Relaxed surfaces of MnWO4 (P2/c)

Miller indices refer to the conventional cell with roughly a = 4.8 Å, b = 5.8 Å, c = 5.0 Å, beta = 91.1°. A slab's termination, or an adsorbate's site, needn't be the most stable one. Unless it was free, the lattice is the bulk crystal's, which may come from another functional.

A (010) slab with CO added as an adsorbate (1 C, 16 Mn, 65 O and 16 W atoms), relaxed in r2SCAN+U with the first 32 atoms held:
98
Lattice="-9.9994 0 0 4.8137 -9.6459 0 0 0 24.8254" pbc="T T F"
O -2.287 -8.506 6.116
O 2.713 -8.506 6.116
O -5.497 -5.964 6.116
O -0.497 -5.964 6.116
O -7.194 -3.683 6.116
O -2.194 -3.684 6.116
O -5.404 -1.141 6.115
O -0.404 -1.141 6.115
Mn -3.892 -7.235 6.6
Mn 1.108 -7.235 6.6
Mn -3.799 -2.412 6.602
Mn 1.201 -2.412 6.602
W -6.346 -4.823 7.186
W -1.346 -4.824 7.186
W -6.252 0 7.185
W -1.252 -0.001 7.186
O -4.918 -8.604 7.694
O 0.082 -8.604 7.693
O -2.866 -5.866 7.694
O 2.134 -5.866 7.694
O -4.826 -3.781 7.694
O 0.174 -3.781 7.694
O -7.772 -1.043 7.694
O -2.772 -1.043 7.694
O -2.4 -8.63 8.864
O 2.599 -8.63 8.863
O -5.383 -5.84 8.863
O -0.383 -5.84 8.863
O -7.308 -3.808 8.863
O -2.308 -3.808 8.863
O -5.289 -1.017 8.863
O -0.29 -1.017 8.863
W -3.846 -4.822 9.331
W 1.154 -4.823 9.333
W -8.751 -0.002 9.333
W -3.751 -0.002 9.331
Mn -1.392 -7.235 10.093
Mn 3.607 -7.236 10.089
Mn -6.303 -2.41 10.097
Mn -1.294 -2.414 10.098
O -4.644 -8.435 10.445
O 0.354 -8.438 10.446
O -3.137 -6.033 10.445
O 1.861 -6.036 10.445
O -4.556 -3.612 10.445
O 0.447 -3.616 10.45
O -8.043 -1.208 10.45
O -3.041 -1.212 10.445
O -2.141 -8.43 11.892
O 2.864 -8.44 11.876
O -5.646 -6.031 11.866
O -0.641 -6.039 11.881
O -7.067 -3.61 11.876
O -2.054 -3.619 11.879
O -5.543 -1.202 11.878
O -0.528 -1.211 11.874
Mn -3.894 -7.233 12.221
Mn 1.108 -7.245 12.223
Mn -3.8 -2.412 12.221
Mn 1.201 -2.411 12.253
W -1.423 -9.638 13.002
W -6.358 -4.829 12.983
W -1.361 -4.836 12.994
W -1.235 0 12.99
O -4.826 -3.801 13.446
O -2.767 -1.033 13.447
O -4.883 -8.626 13.461
O 0.122 -8.641 13.464
O -2.904 -5.835 13.454
O 2.101 -5.845 13.453
O 0.175 -3.813 13.476
O -7.773 -1.008 13.48
O 2.606 -8.626 14.625
O -5.397 -5.855 14.614
O -0.383 -5.884 14.635
O -7.349 -3.787 14.628
O -2.337 -3.789 14.634
O -5.255 -1.058 14.626
O -0.246 -1.042 14.624
O -2.39 -8.593 14.667
W -3.921 -9.632 15.146
W -3.876 -4.806 15.129
W 1.142 -4.842 15.132
W -3.722 -0.038 15.132
Mn 3.609 -7.24 15.714
Mn -6.324 -2.404 15.707
Mn -1.269 -2.427 15.694
Mn -1.376 -7.225 15.812
O 0.27 -8.556 16.222
O -4.787 -8.5 16.212
O -3.077 -5.957 16.209
O 1.989 -5.989 16.203
O -4.728 -3.667 16.199
O 0.298 -3.716 16.226
O -2.869 -1.179 16.198
O -7.907 -1.134 16.226
C -0.759 -6.537 18.012
O -0.372 -6.203 19.011

A (010) slab with H2O added as an adsorbate (2 H, 16 Mn, 65 O and 16 W atoms), relaxed in r2SCAN+U with the first 32 atoms held:
99
Lattice="-9.9994 0 0 4.8137 -9.6459 0 0 0 24.8254" pbc="T T F"
O -2.287 -8.506 6.116
O 2.713 -8.506 6.116
O -5.497 -5.964 6.116
O -0.497 -5.964 6.116
O -7.194 -3.683 6.116
O -2.194 -3.684 6.116
O -5.404 -1.141 6.115
O -0.404 -1.141 6.115
Mn -3.892 -7.235 6.6
Mn 1.108 -7.235 6.6
Mn -3.799 -2.412 6.602
Mn 1.201 -2.412 6.602
W -6.346 -4.823 7.186
W -1.346 -4.824 7.186
W -6.252 0 7.185
W -1.252 -0.001 7.186
O -4.918 -8.604 7.694
O 0.082 -8.604 7.693
O -2.866 -5.866 7.694
O 2.134 -5.866 7.694
O -4.826 -3.781 7.694
O 0.174 -3.781 7.694
O -7.772 -1.043 7.694
O -2.772 -1.043 7.694
O -2.4 -8.63 8.864
O 2.599 -8.63 8.863
O -5.383 -5.84 8.863
O -0.383 -5.84 8.863
O -7.308 -3.808 8.863
O -2.308 -3.808 8.863
O -5.289 -1.017 8.863
O -0.29 -1.017 8.863
W -3.851 -4.812 9.337
W 1.151 -4.817 9.331
W -8.749 -0.006 9.333
W -3.748 -0.007 9.319
Mn -6.378 -7.228 10.1
Mn -1.427 -7.234 10.09
Mn -6.289 -2.403 10.113
Mn -1.298 -2.41 10.109
O -4.626 -8.432 10.446
O 0.332 -8.434 10.411
O 1.86 -6.027 10.449
O 0.442 -3.612 10.448
O -8.037 -1.216 10.446
O -3.045 -1.206 10.449
O -3.15 -6.023 10.459
O -4.563 -3.613 10.453
O 2.862 -8.412 11.801
O -2.07 -8.417 11.903
O -0.672 -6.001 11.901
O -7.089 -3.664 11.908
O -2.078 -3.587 11.918
O -5.517 -1.21 11.888
O -0.546 -1.199 11.868
O -5.633 -6.023 11.956
Mn 1.026 -7.285 12.083
Mn -3.836 -7.253 12.244
Mn -8.8 -2.377 12.24
Mn -3.755 -2.313 12.281
W 3.569 -9.595 12.958
W -6.292 -4.777 13.05
W -1.376 -4.807 13.029
W -6.189 -0.001 13.048
O -4.875 -8.616 13.427
O 0.15 -8.556 13.495
O 2.099 -5.991 13.513
O -2.914 -5.825 13.508
O -4.806 -3.768 13.456
O 0.191 -3.794 13.459
O -7.751 -1.018 13.453
O -2.758 -0.914 13.496
H 2.362 -6.858 13.939
O 2.603 -8.389 14.483
O -2.443 -8.555 14.574
O -7.362 -3.787 14.591
O -0.303 -0.968 14.638
O -5.26 -0.907 14.633
O -5.422 -5.834 14.714
O -0.432 -5.775 14.703
O -2.363 -3.764 14.657
W -3.925 -9.617 15.121
W -3.875 -4.806 15.193
W 1.055 -4.693 15.203
W 1.134 -9.411 15.266
Mn -1.519 -7.182 15.74
Mn -6.267 -2.324 15.656
Mn -1.408 -2.299 15.703
Mn 3.615 -7.265 16.02
O -3.096 -1.232 16.086
O -4.66 -8.455 16.229
O -0.068 -8.481 16.217
O -4.74 -3.645 16.213
O 0.237 -3.531 16.248
O -7.889 -1.13 16.169
O -3.052 -5.909 16.306
O 1.913 -5.801 16.267
O 2.329 -8.576 16.898
H 1.698 -8.231 17.535

A (010) slab with H2O added as an adsorbate (2 H, 16 Mn, 65 O and 16 W atoms), relaxed in r2SCAN+U with the first 32 atoms held:
99
Lattice="-9.9994 0 0 4.8137 -9.6459 0 0 0 24.8254" pbc="T T F"
O -2.287 -8.506 6.116
O 2.713 -8.506 6.116
O -5.497 -5.964 6.116
O -0.497 -5.964 6.116
O -7.194 -3.683 6.116
O -2.194 -3.684 6.116
O -5.404 -1.141 6.115
O -0.404 -1.141 6.115
Mn -3.892 -7.235 6.6
Mn 1.108 -7.235 6.6
Mn -3.799 -2.412 6.602
Mn 1.201 -2.412 6.602
W -6.346 -4.823 7.186
W -1.346 -4.824 7.186
W -6.252 0 7.185
W -1.252 -0.001 7.186
O -4.918 -8.604 7.694
O 0.082 -8.604 7.693
O -2.866 -5.866 7.694
O 2.134 -5.866 7.694
O -4.826 -3.781 7.694
O 0.174 -3.781 7.694
O -7.772 -1.043 7.694
O -2.772 -1.043 7.694
O -2.4 -8.63 8.864
O 2.599 -8.63 8.863
O -5.383 -5.84 8.863
O -0.383 -5.84 8.863
O -7.308 -3.808 8.863
O -2.308 -3.808 8.863
O -5.289 -1.017 8.863
O -0.29 -1.017 8.863
W -3.846 -4.822 9.331
W 1.154 -4.823 9.333
W -8.751 -0.002 9.333
W -3.751 -0.003 9.331
Mn -1.392 -7.236 10.092
Mn 3.607 -7.237 10.087
Mn -6.303 -2.409 10.099
Mn -1.294 -2.415 10.099
O -4.644 -8.434 10.445
O 0.354 -8.439 10.446
O -3.138 -6.033 10.445
O 1.861 -6.036 10.445
O -4.556 -3.612 10.445
O -8.042 -1.207 10.45
O -3.041 -1.212 10.444
O 0.447 -3.616 10.45
O -2.139 -8.428 11.896
O 2.866 -8.439 11.875
O -5.646 -6.028 11.864
O -0.641 -6.038 11.875
O -7.071 -3.609 11.879
O -2.053 -3.619 11.882
O -5.543 -1.201 11.882
O -0.526 -1.21 11.87
Mn -3.895 -7.235 12.218
Mn 1.108 -7.247 12.221
Mn -3.798 -2.411 12.221
Mn 1.2 -2.409 12.255
W -1.42 -9.636 13.006
W -6.357 -4.828 12.982
W -1.364 -4.844 12.994
W -1.233 0 12.988
O -4.831 -3.797 13.446
O -2.761 -1.036 13.446
O -4.882 -8.624 13.461
O 0.129 -8.644 13.464
O -2.91 -5.834 13.451
O 2.101 -5.846 13.453
O 0.173 -3.811 13.483
O -7.771 -1.008 13.481
O 2.608 -8.626 14.621
O -0.382 -5.893 14.617
O -5.402 -5.85 14.614
O -7.361 -3.788 14.634
O -2.339 -3.793 14.637
O -5.256 -1.054 14.632
O -0.242 -1.042 14.618
O -2.387 -8.594 14.673
W -3.917 -9.631 15.146
W -3.88 -4.802 15.132
W 1.133 -4.85 15.12
W -3.721 -0.035 15.135
Mn 3.616 -7.245 15.706
Mn -6.327 -2.402 15.707
Mn -1.27 -2.422 15.68
Mn -1.394 -7.219 15.858
O 0.285 -8.556 16.232
O -4.789 -8.501 16.211
O -3.09 -5.952 16.216
O 1.977 -6.001 16.204
O 0.272 -3.75 16.241
O -4.734 -3.662 16.199
O -2.864 -1.18 16.195
O -7.915 -1.141 16.227
H 0.396 -6.543 17.623
O -0.548 -6.341 17.706
H -0.595 -5.375 17.707

A (010) slab (16 Mn, 64 O and 16 W atoms), relaxed in r2SCAN+U with the first 32 atoms held:
96
Lattice="-9.9994 0 0 4.8137 -9.6459 0 0 0 24.8254" pbc="T T F"
O -2.287 -8.506 6.116
O 2.713 -8.506 6.116
O -5.497 -5.964 6.116
O -0.497 -5.964 6.116
O -7.194 -3.683 6.116
O -2.194 -3.684 6.116
O -5.404 -1.141 6.115
O -0.404 -1.141 6.115
Mn -3.892 -7.235 6.6
Mn 1.108 -7.235 6.6
Mn -3.799 -2.412 6.602
Mn 1.201 -2.412 6.602
W -6.346 -4.823 7.186
W -1.346 -4.824 7.186
W -6.252 0 7.185
W -1.252 -0.001 7.186
O -4.918 -8.604 7.694
O 0.082 -8.604 7.693
O -2.866 -5.866 7.694
O 2.134 -5.866 7.694
O -4.826 -3.781 7.694
O 0.174 -3.781 7.694
O -7.772 -1.043 7.694
O -2.772 -1.043 7.694
O -2.4 -8.63 8.864
O 2.599 -8.63 8.863
O -5.383 -5.84 8.863
O -0.383 -5.84 8.863
O -7.308 -3.808 8.863
O -2.308 -3.808 8.863
O -5.289 -1.017 8.863
O -0.29 -1.017 8.863
W -3.845 -4.824 9.332
W 1.154 -4.824 9.332
W -8.752 -0.001 9.332
W -3.752 -0.001 9.332
Mn -1.392 -7.235 10.094
Mn 3.608 -7.235 10.094
Mn -6.299 -2.412 10.094
Mn -1.299 -2.412 10.095
O -4.646 -8.437 10.447
O 0.354 -8.437 10.446
O -3.137 -6.033 10.447
O 1.863 -6.033 10.447
O -4.553 -3.614 10.446
O 0.446 -3.614 10.447
O -8.044 -1.21 10.446
O -3.044 -1.21 10.447
O -2.146 -8.436 11.877
O 2.853 -8.436 11.877
O -5.636 -6.033 11.877
O -0.637 -6.033 11.877
O -7.053 -3.614 11.877
O -2.054 -3.614 11.877
O -5.544 -1.21 11.877
O -0.544 -1.21 11.877
Mn -3.891 -7.235 12.231
Mn 1.108 -7.235 12.23
Mn -3.799 -2.412 12.231
Mn 1.201 -2.412 12.231
W -6.345 -4.824 12.991
W -1.345 -4.824 12.992
W -6.252 0 12.992
W -1.253 0 12.992
O -4.901 -8.63 13.461
O 0.098 -8.63 13.46
O -2.882 -5.84 13.461
O 2.117 -5.84 13.46
O -4.807 -3.808 13.46
O 0.192 -3.807 13.46
O -7.79 -1.016 13.46
O -2.79 -1.016 13.46
O -2.419 -8.603 14.63
O 2.581 -8.603 14.63
O -5.366 -5.865 14.63
O -0.366 -5.865 14.63
O -7.326 -3.78 14.629
O -2.326 -3.779 14.63
O -5.273 -1.043 14.63
O -0.272 -1.043 14.63
W -3.846 -4.822 15.138
W 1.154 -4.822 15.138
W -8.752 0 15.138
W -3.753 0 15.138
Mn -1.393 -7.234 15.723
Mn 3.607 -7.234 15.724
Mn -6.3 -2.411 15.723
Mn -1.299 -2.411 15.723
O -4.787 -8.506 16.208
O 0.212 -8.506 16.208
O -2.997 -5.962 16.208
O 2.002 -5.963 16.208
O -4.695 -3.682 16.208
O 0.306 -3.682 16.209
O -7.904 -1.14 16.208
O -2.905 -1.14 16.208
